Relaxed crystal structures

Nb2Ir (P42/mnm), relaxed in r2SCAN+rVV10:
{"group": "P4_2/mnm", "cell": {"a": 9.913, "c": 5.054}, "sites": [["Nb", "4f", 0.393, 0.393, 0], ["Nb", "8i", 0.1273, 0.4628, 0], ["Nb", "8j", 0.1777, 0.1777, 0.2524], ["Ir", "2a", 0, 0, 0], ["Ir", "8i", 0.0703, 0.7385, 0]]}

Ni2Ir (Cmcm), relaxed in r2SCAN+rVV10:
{"group": "Cmcm", "cell": {"a": 3.587, "b": 10.901, "c": 3.613}, "sites": [["Ni", "4c", 0, 0.0857, 0.25], ["Ni", "4c", 0, 0.7515, 0.25], ["Ir", "4c", 0, 0.4139, 0.25]]}

Ru2Ir (Cmcm), relaxed in r2SCAN+rVV10:
{"group": "Cmcm", "cell": {"a": 2.707, "b": 14.079, "c": 4.286}, "sites": [["Ru", "4c", 0, 0.0563, 0.25], ["Ru", "4c", 0, 0.7217, 0.25], ["Ir", "4c", 0, 0.3887, 0.25]]}

Co2Ir (Cm), relaxed in r2SCAN+rVV10:
{"group": "Cm", "cell": {"a": 9.375, "b": 2.63, "c": 6.063, "beta": 104.44}, "sites": [["Co", "2a", 0, 0, 0], ["Co", "2a", 0.0549, 0, 0.611], ["Co", "2a", 0.3375, 0, 0.6694], ["Co", "2a", 0.6663, 0, 0.3479], ["Ir", "2a", 0.3894, 0, 0.2829], ["Ir", "2a", 0.7177, 0, 0.9381]]}

Co2Ir (Cmcm), relaxed in r2SCAN+rVV10:
{"group": "Cmcm", "cell": {"a": 2.635, "b": 13.234, "c": 4.146}, "sites": [["Co", "4c", 0, 0.059, 0.25], ["Co", "4c", 0, 0.7225, 0.25], ["Ir", "4c", 0, 0.3901, 0.25]]}

Co2Ir (Cmcm), no spin, relaxed in r2SCAN+rVV10:
{"group": "Cmcm", "cell": {"a": 2.602, "b": 13.046, "c": 4.033}, "sites": [["Co", "4c", 0, 0.0545, 0.25], ["Co", "4c", 0, 0.7233, 0.25], ["Ir", "4c", 0, 0.3882, 0.25]]}

Ni2Ir (Immm), relaxed in r2SCAN+rVV10:
{"group": "Immm", "cell": {"a": 2.597, "b": 7.609, "c": 3.605}, "sites": [["Ir", "2a", 0, 0, 0], ["Ni", "4g", 0, 0.3329, 0]]}
